Relaxed structures: P63/mmc CaIn2P2(0001) on Fddd RuAl2(001)

4 cells of CaIn2P2(0001) on 3 of RuAl2(001), with [2-1-10] along [010]; the film is strained by +0.9% and −1.4% in the plane and +0.2% along its normal. The learned potential PET-MAD placed the film on the substrate, for up to three pairs of terminations. DFT then relaxed up to 6 Å on each side of the interface, with the rest of the substrate held and the rest of the film rigid, and the same atoms of each slab alone.

The interface (66 Al, 12 Ca, 24 In, 24 P and 33 Ru atoms), relaxed in r2SCAN+rVV10:
159
Lattice="6.8574 4.0471 0 -7.0114 4.0471 0 0 0 61.44" pbc="T T F"
Al -1.258 3.387 6.709
Al 3.365 3.387 6.709
Al -3.526 4.701 6.712
Al 1.097 4.701 6.712
Al 5.72 4.701 6.712
Al 0.976 7.434 6.709
Ru 1.117 2.02 6.911
Ru -1.272 6.067 6.911
Ru 3.351 6.067 6.911
Al -4.659 2.719 8.977
Al -0.036 2.719 8.977
Al 4.587 2.719 8.977
Al -4.752 5.369 8.979
Al -0.129 5.369 8.979
Al 4.494 5.369 8.979
Ru -2.391 4.043 9.056
Ru 2.232 4.043 9.056
Ru -0.156 8.09 9.056
Al -0.057 1.334 11.184
Al -2.333 2.709 11.184
Al 2.29 2.709 11.184
Ru -4.701 4.045 11.213
Ru -0.078 4.045 11.213
Ru 4.545 4.045 11.213
Al -2.446 5.381 11.184
Al 2.177 5.381 11.184
Al -0.098 6.756 11.184
Al 1.172 0.692 13.374
Ru -1.194 2.023 13.374
Ru 3.429 2.024 13.374
Al -3.56 3.356 13.374
Al 1.063 3.356 13.374
Al 5.686 3.356 13.374
Al -1.217 4.739 13.374
Al 3.406 4.739 13.374
Ru 1.04 6.071 13.374
Al -1.14 0.692 15.568
Ru -3.506 2.024 15.568
Ru 1.117 2.023 15.568
Al -1.249 3.356 15.568
Al 3.374 3.356 15.568
Al -3.528 4.739 15.568
Al 1.095 4.739 15.568
Ru -1.271 6.071 15.568
Al 0.986 7.403 15.568
Ru 0 0 17.761
Al 2.257 1.332 17.761
Al -4.646 2.715 17.761
Al -0.023 2.715 17.761
Al 4.6 2.715 17.761
Ru -2.389 4.047 17.761
Ru 2.234 4.047 17.761
Al -0.131 5.379 17.761
Al 4.492 5.379 17.761
Al -0.054 1.332 19.954
Al -2.334 2.715 19.954
Al 2.289 2.715 19.954
Ru -4.7 4.047 19.954
Ru -0.077 4.047 19.954
Ru 4.546 4.047 19.954
Al -2.443 5.379 19.954
Al 2.18 5.379 19.954
Al -0.1 6.762 19.954
Al 1.172 0.692 22.147
Ru -1.194 2.023 22.147
Ru 3.429 2.024 22.147
Al -3.56 3.356 22.147
Al 1.063 3.356 22.147
Al 5.686 3.356 22.147
Al -1.217 4.739 22.147
Al 3.406 4.739 22.147
Ru 1.04 6.071 22.147
Al -1.139 0.691 24.336
Ru -3.507 2.023 24.327
Ru 1.115 2.028 24.332
Al -1.243 3.353 24.349
Al 3.372 3.355 24.348
Al -3.529 4.739 24.344
Ru -1.274 6.068 24.336
Al 0.978 7.405 24.333
Al 1.085 4.744 24.35
Al 2.24 1.358 26.534
Al -4.647 2.723 26.51
Ru -2.375 4.049 26.526
Ru 2.216 4.048 26.528
Ru 6.853 4.046 26.508
Al 4.492 5.367 26.524
Al -2.402 6.737 26.546
Al -0.037 2.716 26.576
Al -0.126 5.383 26.581
Ru -4.721 4.089 28.635
Al -2.409 2.731 28.72
Ru 4.562 3.981 28.661
Al 2.232 5.375 28.714
Al -0.05 1.288 28.789
Al 2.269 2.739 28.783
Ru -0.085 4.059 28.806
Al -2.449 5.34 28.807
Al -0.099 6.797 28.802
In -5.109 4.679 31.24
In -1.537 3.225 31.318
In 5.034 3.237 31.253
In 1.377 4.845 31.311
P 3.838 5.239 32.37
P -2.881 5.117 32.54
P 0.34 6.943 32.53
P 0.65 2.739 32.586
Ca -0.634 0.911 34.288
Ca -4.123 3.041 34.288
Ca 2.891 3.02 34.288
Ca -0.63 4.941 34.346
P -1.767 2.968 36.113
P -5.272 4.991 36.113
P 1.662 4.991 36.113
P -1.844 7.015 36.113
In 0.551 2.956 37.292
In -2.955 4.98 37.292
In 3.98 4.98 37.292
In 0.474 7.003 37.292
In 0.554 2.961 40.073
In -2.952 4.984 40.073
In 3.983 4.984 40.073
In 0.477 7.008 40.073
P -1.764 2.973 41.253
P -5.27 4.997 41.253
P 1.665 4.997 41.253
P -1.841 7.021 41.253
Ca -0.571 0.953 43.046
Ca -4.077 2.977 43.046
Ca 2.857 2.977 43.046
Ca -0.648 5 43.046
P 0.544 2.977 44.84
P -2.962 5.001 44.84
P 3.973 5.001 44.84
P 0.467 7.024 44.84
In -1.774 2.988 46.019
In -5.28 5.012 46.019
In 1.654 5.012 46.019
In -1.851 7.035 46.019
In -1.777 2.984 48.8
In -5.283 5.008 48.8
In 1.651 5.008 48.8
In -1.854 7.032 48.8
P 0.542 2.971 49.98
P -2.964 4.995 49.98
P 3.971 4.995 49.98
P 0.465 7.018 49.98
Ca -0.569 0.942 51.802
Ca -4.075 2.966 51.802
Ca 2.86 2.966 51.802
Ca -0.646 4.989 51.802
P -1.759 2.956 53.535
P -5.264 4.979 53.535
P 1.67 4.979 53.535
P -1.836 7.003 53.535
In 0.562 2.938 54.788
In -2.943 4.962 54.788
In 3.991 4.962 54.788
In 0.485 6.985 54.788

The strained slab of P63/mmc CaIn2P2(0001) alone (12 Ca, 24 In and 24 P atoms), relaxed in r2SCAN+rVV10:
60
Lattice="6.8574 4.0471 0 -7.0114 4.0471 0 0 0 38.4" pbc="T T F"
In -1.698 2.806 7.179
In 1.731 4.83 7.179
In 1.689 1.017 8.303
In 5.118 3.04 8.303
P -2.895 4.868 8.783
P 0.533 6.891 8.783
P 0.477 3.014 8.972
P 3.906 5.038 8.972
Ca -4.063 2.921 10.721
Ca -0.634 4.945 10.721
Ca -0.638 1.013 10.772
Ca 2.791 3.037 10.772
P -1.781 2.97 12.538
P -5.286 4.994 12.538
P 1.648 4.994 12.538
P -1.858 7.017 12.538
In 0.537 2.959 13.717
In -2.969 4.983 13.717
In 3.966 4.982 13.717
In 0.46 7.006 13.717
In 0.54 2.963 16.498
In -2.966 4.987 16.498
In 3.969 4.987 16.498
In 0.463 7.01 16.498
P -1.778 2.976 17.678
P -5.284 5 17.678
P 1.651 5 17.678
P -1.855 7.023 17.678
Ca -0.585 0.956 19.471
Ca -4.091 2.979 19.471
Ca 2.843 2.979 19.471
Ca -0.662 5.003 19.471
P 0.53 2.98 21.265
P -2.976 5.004 21.265
P 3.959 5.004 21.265
P 0.453 7.027 21.265
In -1.789 2.991 22.444
In -5.294 5.014 22.444
In 1.64 5.015 22.444
In -1.866 7.038 22.444
In -1.791 2.987 25.226
In -5.297 5.011 25.226
In 1.637 5.011 25.226
In -1.868 7.034 25.226
P 0.528 2.974 26.405
P -2.978 4.997 26.405
P 3.957 4.997 26.405
P 0.451 7.021 26.405
Ca -0.583 0.945 28.227
Ca -4.089 2.968 28.227
Ca 2.846 2.968 28.227
Ca -0.66 4.992 28.227
P -1.773 2.958 29.96
P -5.278 4.982 29.96
P 1.656 4.982 29.96
P -1.85 7.005 29.96
In 0.548 2.941 31.213
In -2.958 4.965 31.213
In 3.977 4.965 31.213
In 0.471 6.988 31.213
